Relaxed structures from a DFT study of SiI2OC(CH3)(CHC(CH3)(O)) adsorbed on Co/Si-terminated CoSi(100)

They can include metastable forms and reference structures, such as a clean host or a free molecule. Learned potentials proposed many of the starting structures, and made any amorphous part.

A slab (C5Co64H7I2O2Si65), relaxed in rev-vdW-DF2 with the first 64 atoms held:
145
Lattice="12.4992 0 0 0 12.4992 0 0 0 25" pbc="T T F"
Co 0 2.219 6
Co 6.25 2.219 6
Co 3.125 5.344 6
Co 9.374 5.344 6
Co 0 8.469 6
Co 6.25 8.469 6
Co 3.125 11.594 6
Co 9.374 11.594 6
Si 0.983 0 6.055
Si 7.232 0 6.055
Si 4.107 3.125 6.055
Si 10.357 3.125 6.055
Si 0.983 6.25 6.055
Si 7.232 6.25 6.055
Si 4.107 9.374 6.055
Si 10.357 9.374 6.055
Si 4.687 0.58 6.874
Si 10.937 0.58 6.874
Co 2.468 1.562 6.929
Co 8.718 1.562 6.929
Si 1.562 3.704 6.874
Si 7.812 3.704 6.874
Co 5.593 4.687 6.929
Co 11.842 4.687 6.929
Si 4.687 6.829 6.874
Si 10.937 6.829 6.874
Co 2.468 7.812 6.929
Co 8.718 7.812 6.929
Si 1.562 9.954 6.874
Si 7.812 9.954 6.874
Co 5.593 10.937 6.929
Co 11.842 10.937 6.929
Co 4.687 2.468 8.21
Co 10.937 2.468 8.21
Co 1.562 5.593 8.21
Co 7.812 5.593 8.21
Co 4.687 8.718 8.21
Co 10.937 8.718 8.21
Co 1.562 11.842 8.21
Co 7.812 11.842 8.21
Si 0.58 1.562 8.264
Si 6.829 1.562 8.264
Si 3.704 4.687 8.264
Si 9.954 4.687 8.264
Si 0.58 7.812 8.264
Si 6.829 7.812 8.264
Si 3.704 10.937 8.264
Si 9.954 10.937 8.264
Co 5.344 0 9.139
Co 11.594 0 9.139
Si 3.125 0.983 9.084
Si 9.374 0.983 9.084
Co 2.219 3.125 9.139
Co 8.469 3.125 9.139
Si 0 4.107 9.084
Si 6.25 4.107 9.084
Co 5.344 6.25 9.139
Co 11.594 6.25 9.139
Si 3.125 7.232 9.084
Si 9.374 7.232 9.084
Co 2.219 9.374 9.139
Co 8.469 9.374 9.139
Si 0 10.357 9.084
Si 6.25 10.357 9.084
Co 0.012 2.22 10.416
Co 6.259 2.208 10.427
Co 3.135 5.332 10.435
Co 9.384 5.345 10.423
Co 0.008 8.469 10.426
Co 6.264 8.465 10.422
Co 3.148 11.596 10.419
Co 9.387 11.592 10.428
Si 4.114 3.123 10.5
Si 10.353 3.134 10.467
Si 7.234 6.248 10.495
Si 0.993 6.254 10.475
Si 4.109 9.373 10.488
Si 10.357 9.391 10.495
Si 0.993 12.486 10.475
Si 7.233 12.495 10.502
Si 4.706 0.557 11.303
Si 10.934 0.558 11.325
Co 8.729 1.535 11.317
Co 2.474 1.564 11.341
Si 1.598 3.69 11.305
Si 7.815 3.691 11.301
Co 5.624 4.647 11.315
Co 11.848 4.721 11.306
Si 4.712 6.803 11.288
Si 10.931 6.83 11.318
Co 2.475 7.778 11.342
Co 8.726 7.795 11.302
Si 1.591 9.937 11.318
Si 7.818 9.949 11.302
Co 5.609 10.901 11.312
Co 11.845 10.952 11.341
Co 4.716 2.461 12.626
Co 10.942 2.481 12.562
Co 7.88 5.627 12.624
Co 4.738 8.723 12.592
Co 10.945 8.722 12.612
Co 1.619 11.834 12.584
Co 7.876 11.864 12.624
Si 0.574 1.501 12.687
Co 1.628 5.553 12.663
Si 0.543 7.834 12.729
Si 9.98 4.687 12.81
Si 6.861 1.547 12.877
Si 3.748 4.583 12.92
Si 6.857 7.807 12.87
Si 3.722 10.863 12.913
Si 10.015 10.947 12.913
Si 12.48 3.962 13.332
Si 3.231 0.877 13.441
Co 8.463 3.087 13.408
Co 5.347 6.172 13.391
Si 3.286 7.135 13.432
Co 8.464 9.347 13.409
Co 5.344 12.426 13.403
Si 9.463 0.962 13.489
Si 6.353 4.062 13.479
Si 9.409 7.228 13.496
Co 2.171 9.242 13.492
Si 0.071 10.319 13.458
Si 6.346 10.314 13.466
Co 11.706 6.127 13.626
Co 11.644 12.478 13.583
Co 2.098 2.985 13.665
Si 1.131 5.932 14.8
O 0.065 0.439 15.374
C 1.101 2.567 15.489
H 0.081 2.981 15.499
C 2.126 3.554 15.679
C 1.025 1.131 15.804
I 10.504 6.416 15.922
O 1.627 4.851 15.975
I 1.919 8.253 15.962
H 3.913 2.401 16.113
H 4.145 4.161 16.05
H 2.99 0.308 16.159
C 3.453 3.364 16.359
C 2.032 0.45 16.692
H 1.649 11.958 16.964
H 3.321 3.442 17.453
H 2.242 1.043 17.593

A slab (C5Co64H7I2O2Si65), relaxed in rev-vdW-DF2 with the first 64 atoms held:
145
Lattice="12.4992 0 0 0 12.4992 0 0 0 25" pbc="T T F"
Co 0 2.219 6
Co 6.25 2.219 6
Co 3.125 5.344 6
Co 9.374 5.344 6
Co 0 8.469 6
Co 6.25 8.469 6
Co 3.125 11.594 6
Co 9.374 11.594 6
Si 0.983 0 6.055
Si 7.232 0 6.055
Si 4.107 3.125 6.055
Si 10.357 3.125 6.055
Si 0.983 6.25 6.055
Si 7.232 6.25 6.055
Si 4.107 9.374 6.055
Si 10.357 9.374 6.055
Si 4.687 0.58 6.874
Si 10.937 0.58 6.874
Co 2.468 1.562 6.929
Co 8.718 1.562 6.929
Si 1.562 3.704 6.874
Si 7.812 3.704 6.874
Co 5.593 4.687 6.929
Co 11.842 4.687 6.929
Si 4.687 6.829 6.874
Si 10.937 6.829 6.874
Co 2.468 7.812 6.929
Co 8.718 7.812 6.929
Si 1.562 9.954 6.874
Si 7.812 9.954 6.874
Co 5.593 10.937 6.929
Co 11.842 10.937 6.929
Co 4.687 2.468 8.21
Co 10.937 2.468 8.21
Co 1.562 5.593 8.21
Co 7.812 5.593 8.21
Co 4.687 8.718 8.21
Co 10.937 8.718 8.21
Co 1.562 11.842 8.21
Co 7.812 11.842 8.21
Si 0.58 1.562 8.264
Si 6.829 1.562 8.264
Si 3.704 4.687 8.264
Si 9.954 4.687 8.264
Si 0.58 7.812 8.264
Si 6.829 7.812 8.264
Si 3.704 10.937 8.264
Si 9.954 10.937 8.264
Co 5.344 0 9.139
Co 11.594 0 9.139
Si 3.125 0.983 9.084
Si 9.374 0.983 9.084
Co 2.219 3.125 9.139
Co 8.469 3.125 9.139
Si 0 4.107 9.084
Si 6.25 4.107 9.084
Co 5.344 6.25 9.139
Co 11.594 6.25 9.139
Si 3.125 7.232 9.084
Si 9.374 7.232 9.084
Co 2.219 9.374 9.139
Co 8.469 9.374 9.139
Si 0 10.357 9.084
Si 6.25 10.357 9.084
Co 0.023 2.219 10.428
Co 6.267 2.214 10.41
Co 3.131 5.338 10.426
Co 9.385 5.339 10.427
Co 0.009 8.461 10.424
Co 6.26 8.478 10.43
Co 3.15 11.603 10.419
Co 9.393 11.594 10.421
Si 0.995 0.003 10.498
Si 4.102 3.121 10.487
Si 10.363 3.127 10.485
Si 0.98 6.245 10.489
Si 7.232 6.248 10.489
Si 4.112 9.382 10.503
Si 10.355 9.37 10.493
Si 7.242 12.493 10.479
Si 4.705 0.573 11.292
Si 10.963 0.563 11.29
Co 8.746 1.546 11.313
Si 1.578 3.689 11.34
Si 7.836 3.692 11.313
Co 5.596 4.664 11.289
Co 11.847 4.666 11.309
Si 4.692 6.82 11.302
Si 10.935 6.816 11.306
Co 2.482 7.782 11.31
Co 8.726 7.782 11.313
Si 1.575 9.936 11.297
Si 7.816 9.935 11.316
Co 11.864 10.901 11.303
Co 2.482 1.551 11.387
Co 5.601 10.939 11.352
Co 4.711 2.464 12.583
Co 10.983 2.484 12.6
Co 1.588 5.612 12.605
Co 7.843 5.606 12.606
Co 4.741 8.736 12.623
Co 10.981 8.735 12.612
Co 1.632 11.831 12.587
Co 7.873 11.854 12.586
Si 6.847 1.54 12.737
Si 0.611 1.563 12.818
Si 3.701 4.645 12.827
Si 0.601 7.789 12.842
Si 9.995 10.913 12.846
Si 9.952 4.635 12.874
Si 6.854 7.787 12.868
Si 3.77 10.916 12.908
Si 6.323 4.049 13.401
Co 5.326 6.175 13.413
Co 11.563 6.203 13.419
Co 2.221 9.306 13.401
Co 8.461 9.32 13.421
Co 11.609 12.442 13.391
Si 9.5 0.901 13.453
Co 8.441 2.989 13.488
Si 0.049 4.092 13.458
Si 3.221 7.179 13.455
Si 9.458 7.187 13.469
Si 0.107 10.315 13.458
Si 6.356 10.349 13.525
Co 5.418 12.475 13.493
Si 3.258 0.831 13.555
Co 2.161 3.082 13.619
O 2.728 0.793 15.194
C 1.92 1.928 15.36
H 0.038 0.848 15.462
Si 5.475 0.88 15.486
H 4.936 5.158 15.533
C 2.583 3.154 15.725
I 8.132 2.095 15.944
O 4.891 2.419 15.95
C 0.619 1.593 16.04
C 3.945 3.34 16.004
H 1.945 3.97 16.072
H 12.489 2.482 16.189
C 4.449 4.671 16.423
H 3.645 5.337 16.759
H 0.847 1.138 17.02
H 5.229 4.572 17.19
I 5.303 12.173 17.668

A slab (C5Co64H7I2O2Si65), relaxed in rev-vdW-DF2 with the first 64 atoms held:
145
Lattice="12.4992 0 0 0 12.4992 0 0 0 25" pbc="T T F"
Co 0 2.219 6
Co 6.25 2.219 6
Co 3.125 5.344 6
Co 9.374 5.344 6
Co 0 8.469 6
Co 6.25 8.469 6
Co 3.125 11.594 6
Co 9.374 11.594 6
Si 0.983 0 6.055
Si 7.232 0 6.055
Si 4.107 3.125 6.055
Si 10.357 3.125 6.055
Si 0.983 6.25 6.055
Si 7.232 6.25 6.055
Si 4.107 9.374 6.055
Si 10.357 9.374 6.055
Si 4.687 0.58 6.874
Si 10.937 0.58 6.874
Co 2.468 1.562 6.929
Co 8.718 1.562 6.929
Si 1.562 3.704 6.874
Si 7.812 3.704 6.874
Co 5.593 4.687 6.929
Co 11.842 4.687 6.929
Si 4.687 6.829 6.874
Si 10.937 6.829 6.874
Co 2.468 7.812 6.929
Co 8.718 7.812 6.929
Si 1.562 9.954 6.874
Si 7.812 9.954 6.874
Co 5.593 10.937 6.929
Co 11.842 10.937 6.929
Co 4.687 2.468 8.21
Co 10.937 2.468 8.21
Co 1.562 5.593 8.21
Co 7.812 5.593 8.21
Co 4.687 8.718 8.21
Co 10.937 8.718 8.21
Co 1.562 11.842 8.21
Co 7.812 11.842 8.21
Si 0.58 1.562 8.264
Si 6.829 1.562 8.264
Si 3.704 4.687 8.264
Si 9.954 4.687 8.264
Si 0.58 7.812 8.264
Si 6.829 7.812 8.264
Si 3.704 10.937 8.264
Si 9.954 10.937 8.264
Co 5.344 0 9.139
Co 11.594 0 9.139
Si 3.125 0.983 9.084
Si 9.374 0.983 9.084
Co 2.219 3.125 9.139
Co 8.469 3.125 9.139
Si 0 4.107 9.084
Si 6.25 4.107 9.084
Co 5.344 6.25 9.139
Co 11.594 6.25 9.139
Si 3.125 7.232 9.084
Si 9.374 7.232 9.084
Co 2.219 9.374 9.139
Co 8.469 9.374 9.139
Si 0 10.357 9.084
Si 6.25 10.357 9.084
Co 0.013 2.232 10.434
Co 6.264 2.207 10.424
Co 3.137 5.336 10.428
Co 9.399 5.34 10.428
Co 0.006 8.469 10.43
Co 6.287 8.467 10.409
Si 4.115 9.386 10.447
Co 3.127 11.6 10.423
Co 9.37 11.581 10.435
Si 0.978 0.01 10.495
Si 4.116 3.119 10.491
Si 10.357 3.128 10.497
Si 7.252 6.243 10.487
Si 0.984 6.259 10.475
Si 10.35 9.374 10.493
Si 7.22 12.481 10.526
Si 4.689 0.571 11.296
Si 10.93 0.561 11.299
Co 8.722 1.523 11.321
Co 2.466 1.567 11.344
Si 1.587 3.702 11.314
Si 7.826 3.686 11.303
Co 5.641 4.651 11.297
Si 4.729 6.803 11.253
Si 10.95 6.82 11.337
Co 2.447 7.815 11.304
Co 8.742 7.789 11.308
Si 7.806 9.942 11.321
Si 1.582 9.953 11.315
Co 5.605 10.895 11.326
Co 11.846 10.913 11.306
Co 11.858 4.711 11.354
Co 4.733 8.708 12.491
Co 4.74 2.485 12.611
Co 10.961 2.46 12.61
Co 1.622 5.612 12.648
Co 7.899 5.626 12.621
Co 10.964 8.713 12.625
Co 1.583 11.843 12.618
Co 7.802 11.817 12.677
Si 3.774 4.622 12.823
Si 10 4.676 12.829
Si 6.843 7.824 12.826
Si 0.58 7.874 12.796
Si 3.697 10.891 12.761
Si 0.613 1.513 12.866
Si 6.854 1.533 12.895
Si 9.954 10.913 12.865
Si 3.282 7.12 13.314
Co 8.466 3.079 13.402
Si 0.035 3.957 13.412
Co 5.364 6.182 13.376
Co 8.437 9.326 13.434
Si 0.058 10.328 13.436
Co 5.293 12.446 13.371
Co 11.564 12.439 13.412
Si 3.205 0.944 13.475
Si 9.436 0.92 13.471
Co 2.19 3.083 13.518
Si 6.363 4.072 13.474
Si 9.416 7.227 13.509
Co 2.282 9.206 13.609
Co 11.764 6.137 13.682
Si 6.239 10.239 13.657
Si 1.226 6.126 14.825
H 5.177 7.106 15.248
O 5.436 9.993 15.307
C 3.118 9.476 15.535
C 1.898 8.686 15.588
C 4.493 9.109 15.627
H 2.95 10.556 15.621
O 1.96 7.28 15.841
I 10.449 6.357 15.937
I 2.124 3.988 16.037
H 12.264 8.879 15.961
C 4.963 7.797 16.126
H 0.709 10.376 16.241
C 0.722 9.28 16.328
H 5.921 7.917 16.648
H 4.217 7.285 16.744
H 0.801 9.017 17.397

A slab (C5Co64H7I2O2Si65), relaxed in rev-vdW-DF2 with the first 64 atoms held:
145
Lattice="12.4992 0 0 0 12.4992 0 0 0 25" pbc="T T F"
Co 0 2.219 6
Co 6.25 2.219 6
Co 3.125 5.344 6
Co 9.374 5.344 6
Co 0 8.469 6
Co 6.25 8.469 6
Co 3.125 11.594 6
Co 9.374 11.594 6
Si 0.983 0 6.055
Si 7.232 0 6.055
Si 4.107 3.125 6.055
Si 10.357 3.125 6.055
Si 0.983 6.25 6.055
Si 7.232 6.25 6.055
Si 4.107 9.374 6.055
Si 10.357 9.374 6.055
Si 4.687 0.58 6.874
Si 10.937 0.58 6.874
Co 2.468 1.562 6.929
Co 8.718 1.562 6.929
Si 1.562 3.704 6.874
Si 7.812 3.704 6.874
Co 5.593 4.687 6.929
Co 11.842 4.687 6.929
Si 4.687 6.829 6.874
Si 10.937 6.829 6.874
Co 2.468 7.812 6.929
Co 8.718 7.812 6.929
Si 1.562 9.954 6.874
Si 7.812 9.954 6.874
Co 5.593 10.937 6.929
Co 11.842 10.937 6.929
Co 4.687 2.468 8.21
Co 10.937 2.468 8.21
Co 1.562 5.593 8.21
Co 7.812 5.593 8.21
Co 4.687 8.718 8.21
Co 10.937 8.718 8.21
Co 1.562 11.842 8.21
Co 7.812 11.842 8.21
Si 0.58 1.562 8.264
Si 6.829 1.562 8.264
Si 3.704 4.687 8.264
Si 9.954 4.687 8.264
Si 0.58 7.812 8.264
Si 6.829 7.812 8.264
Si 3.704 10.937 8.264
Si 9.954 10.937 8.264
Co 5.344 0 9.139
Co 11.594 0 9.139
Si 3.125 0.983 9.084
Si 9.374 0.983 9.084
Co 2.219 3.125 9.139
Co 8.469 3.125 9.139
Si 0 4.107 9.084
Si 6.25 4.107 9.084
Co 5.344 6.25 9.139
Co 11.594 6.25 9.139
Si 3.125 7.232 9.084
Si 9.374 7.232 9.084
Co 2.219 9.374 9.139
Co 8.469 9.374 9.139
Si 0 10.357 9.084
Si 6.25 10.357 9.084
Co 0.017 2.218 10.425
Co 6.273 2.228 10.436
Co 3.145 5.344 10.431
Co 9.384 5.346 10.422
Co 0.006 8.464 10.427
Co 6.259 8.459 10.418
Co 3.134 11.597 10.425
Co 9.398 11.591 10.411
Si 0.983 0.004 10.496
Si 7.239 0.007 10.47
Si 4.12 3.133 10.503
Si 10.359 3.121 10.494
Si 0.983 6.248 10.491
Si 7.228 6.231 10.509
Si 4.106 9.374 10.473
Si 10.358 9.377 10.493
Si 4.711 0.568 11.335
Si 10.95 0.562 11.303
Co 2.491 1.538 11.317
Co 8.742 1.52 11.304
Si 1.574 3.694 11.303
Si 7.83 3.681 11.309
Co 11.859 4.656 11.31
Si 4.698 6.819 11.334
Si 10.939 6.814 11.303
Co 2.474 7.802 11.297
Co 8.715 7.795 11.333
Si 7.838 9.945 11.265
Si 1.556 9.955 11.298
Co 5.591 10.935 11.291
Co 11.855 10.911 11.312
Co 5.606 4.686 11.405
Co 4.743 2.477 12.603
Co 10.998 2.478 12.605
Co 1.609 5.622 12.61
Co 7.839 5.557 12.634
Co 4.714 8.748 12.589
Co 10.963 8.734 12.608
Co 7.862 11.835 12.557
Co 1.613 11.876 12.618
Si 3.744 4.695 12.826
Si 6.833 7.724 12.807
Si 0.593 7.806 12.841
Si 3.712 10.926 12.811
Si 6.849 1.517 12.854
Si 0.623 1.553 12.868
Si 9.978 4.661 12.854
Si 9.975 10.897 12.911
Si 6.33 10.249 13.34
Co 8.506 3.026 13.388
Co 2.232 3.084 13.409
Co 11.58 6.195 13.407
Si 3.16 7.24 13.438
Co 2.19 9.345 13.414
Co 11.588 12.447 13.41
Si 9.48 0.908 13.455
Si 3.24 0.954 13.476
Si 0.107 4.07 13.467
Si 9.46 7.185 13.47
Co 8.422 9.277 13.481
Si 0.081 10.328 13.474
Co 5.378 12.342 13.533
Si 6.394 3.976 13.632
Co 5.264 6.244 13.636
O 5.936 4.073 15.289
H 3.285 3.78 15.426
C 5.001 5.113 15.4
Si 7.906 9.436 15.568
C 5.409 6.457 15.732
H 8.822 6.594 15.889
C 3.706 4.63 16.001
H 7.81 5.111 16.044
C 6.697 6.96 15.978
H 4.608 7.155 15.991
I 6.037 11.603 15.996
H 2.949 5.424 16.061
O 6.784 8.281 16.18
C 7.904 6.163 16.324
H 3.918 4.252 17.016
H 8.026 6.242 17.421
I 9.431 9.901 17.493
